Relaxed structures: Pnma SnS(100) on P63/mmc CaIn2P2(10-10)

4 cells of SnS(100) on 1 of CaIn2P2(10-10), with [010] along [1-210]; the film is strained by +1.8% and −1.6% in the plane and +0.1% along its normal. The learned potential PET-MAD placed the film on the substrate, for up to three pairs of terminations. DFT then relaxed up to 6 Å on each side of the interface, with the rest of the substrate held and the rest of the film rigid, and the same atoms of each slab alone.

The interface (14 Ca, 28 In, 28 P, 32 S and 32 Sn atoms), relaxed in r2SCAN+rVV10:
134
Lattice="4.0356 0 0 0 17.422 0 0 0 60.48" pbc="T T F"
In 4.032 11.68 6.825
In 0 14.463 6.81
P 2.015 10.34 7.512
P 2.017 15.808 7.501
Ca 4.033 0.169 8.845
Ca 4.033 8.543 8.845
P 2.014 1.776 9.873
P 2.016 6.936 9.868
In 2.015 11.673 9.894
In 2.017 14.475 9.887
In 4.032 2.977 10.962
In 4.035 5.742 10.959
P 4.033 10.515 11.039
P 4.034 15.623 11.038
Ca 2.016 0.076 12.205
Ca 2.015 8.633 12.202
P 0 1.789 13.381
P 0 6.922 13.381
In 0 11.677 13.381
In 0 14.456 13.381
In 2.018 2.966 14.546
In 2.018 5.745 14.546
P 2.018 10.5 14.546
P 2.018 15.633 14.546
Ca 0 0 15.711
Ca 0 8.711 15.711
P 2.018 1.789 16.876
P 2.018 6.922 16.876
In 2.018 11.677 16.876
In 2.018 14.456 16.876
In 0 2.966 18.041
In 0 5.745 18.041
P 0 10.5 18.041
P 0 15.633 18.041
Ca 2.018 0 19.206
Ca 2.018 8.711 19.206
P 0 1.789 20.371
P 0 6.922 20.371
In 0 11.677 20.371
In 0 14.456 20.371
In 2.018 2.966 21.536
In 2.018 5.745 21.536
P 2.018 10.5 21.536
P 2.018 15.633 21.536
Ca 0 0 22.7
Ca 0 8.711 22.7
P 2.018 1.789 23.865
P 2.018 6.922 23.865
In 2.018 11.677 23.865
In 2.018 14.456 23.865
In 0 2.966 25.03
In 0 5.745 25.03
P 0 10.5 25.03
P 0 15.633 25.03
Ca 2.018 8.798 26.209
Ca 2.018 17.339 26.208
P 0.001 1.801 27.373
P 0.001 6.917 27.373
In 0.001 11.675 27.441
In 0.001 14.462 27.442
In 2.018 2.948 28.516
In 2.019 5.764 28.511
P 2.019 10.511 28.566
P 2.018 15.629 28.563
Ca 0.001 8.877 29.554
Ca 0.001 17.259 29.553
P 2.019 1.624 30.867
P 2.02 7.095 30.865
In 0.002 2.955 31.617
In 0.002 5.761 31.653
Sn 2.022 8.555 33.828
Sn 2.022 12.834 33.801
Sn 2.023 17.278 33.95
Sn 2.021 4.255 34.201
S 0.004 11.087 34.18
S 0.005 15.527 34.199
S 0.004 6.761 34.26
S 0.004 2.478 34.38
S 2.023 13.274 36.374
S 2.022 8.929 36.456
S 2.022 0.195 36.578
S 2.021 4.649 36.726
Sn 0.004 10.667 36.773
Sn 0.005 14.991 36.756
Sn 0.005 1.861 37.013
Sn 0.004 6.396 36.953
Sn 2.024 3.014 39.53
Sn 2.024 7.369 39.53
Sn 2.024 11.725 39.53
Sn 2.024 16.08 39.53
S 0.002 0.354 39.875
S 0.002 4.71 39.875
S 0.002 9.065 39.875
S 0.002 13.421 39.875
S 2.023 2.53 42.117
S 2.023 6.885 42.117
S 2.023 11.241 42.117
S 2.023 15.596 42.117
Sn 0.005 0.833 42.462
Sn 0.005 5.188 42.462
Sn 0.005 9.543 42.462
Sn 0.005 13.899 42.462
Sn 2.018 4.136 45.121
Sn 2.018 8.491 45.121
Sn 2.018 12.847 45.121
Sn 2.018 17.202 45.121
S 0.004 2.442 45.471
S 0.004 6.797 45.471
S 0.004 11.153 45.471
S 0.004 15.508 45.471
S 2.019 0.267 47.703
S 2.019 4.622 47.703
S 2.019 8.977 47.703
S 2.019 13.333 47.703
Sn 0.001 1.961 48.055
Sn 0.001 6.316 48.055
Sn 0.001 10.672 48.055
Sn 0.001 15.027 48.055
Sn 2.017 2.946 50.761
Sn 2.017 7.301 50.761
Sn 2.017 11.657 50.761
Sn 2.017 16.012 50.761
S 4.034 0.306 51.097
S 4.034 4.661 51.097
S 4.034 9.017 51.097
S 4.034 13.372 51.097
S 2.02 2.475 53.309
S 2.02 6.83 53.309
S 2.02 11.185 53.309
S 2.02 15.541 53.309
Sn 0.001 0.744 53.657
Sn 0.001 5.099 53.657
Sn 0.001 9.455 53.657
Sn 0.001 13.81 53.657

The strained slab of Pnma SnS(100) alone (32 S and 32 Sn atoms), relaxed in r2SCAN+rVV10:
64
Lattice="4.0356 0 0 0 17.422 0 0 0 33.6" pbc="T T F"
Sn 2.023 4.196 6.949
Sn 2.025 8.552 6.948
Sn 2.025 12.909 6.948
Sn 2.023 17.264 6.95
S 0.006 2.47 7.303
S 0.007 6.826 7.302
S 0.007 11.182 7.302
S 0.006 15.538 7.302
S 2.024 0.286 9.499
S 2.024 4.641 9.499
S 2.024 8.997 9.497
S 2.024 13.353 9.498
Sn 0.007 2.009 9.858
Sn 0.007 6.364 9.858
Sn 0.007 10.72 9.858
Sn 0.007 15.077 9.858
Sn 2.032 2.998 12.543
Sn 2.032 7.353 12.543
Sn 2.032 11.709 12.543
Sn 2.032 16.064 12.543
S 0.01 0.338 12.888
S 0.01 4.694 12.888
S 0.01 9.049 12.888
S 0.01 13.405 12.888
S 2.031 2.514 15.129
S 2.031 6.869 15.129
S 2.031 11.225 15.129
S 2.031 15.58 15.129
Sn 0.013 0.817 15.474
Sn 0.013 5.172 15.474
Sn 0.013 9.528 15.474
Sn 0.013 13.883 15.474
Sn 2.026 4.12 18.134
Sn 2.026 8.475 18.134
Sn 2.026 12.831 18.134
Sn 2.026 17.186 18.134
S 0.012 2.426 18.484
S 0.012 6.781 18.484
S 0.012 11.137 18.484
S 0.012 15.492 18.484
S 2.027 0.251 20.715
S 2.027 4.606 20.715
S 2.027 8.962 20.715
S 2.027 13.317 20.715
Sn 0.009 1.945 21.068
Sn 0.009 6.301 21.068
Sn 0.009 10.656 21.068
Sn 0.009 15.011 21.068
Sn 2.025 2.93 23.773
Sn 2.025 7.286 23.773
Sn 2.025 11.641 23.773
Sn 2.025 15.997 23.773
S 0.006 0.29 24.109
S 0.006 4.645 24.109
S 0.006 9.001 24.109
S 0.006 13.356 24.109
S 2.028 2.459 26.321
S 2.028 6.814 26.321
S 2.028 11.17 26.321
S 2.028 15.525 26.321
Sn 0.009 0.728 26.67
Sn 0.009 5.083 26.67
Sn 0.009 9.439 26.67
Sn 0.009 13.794 26.67
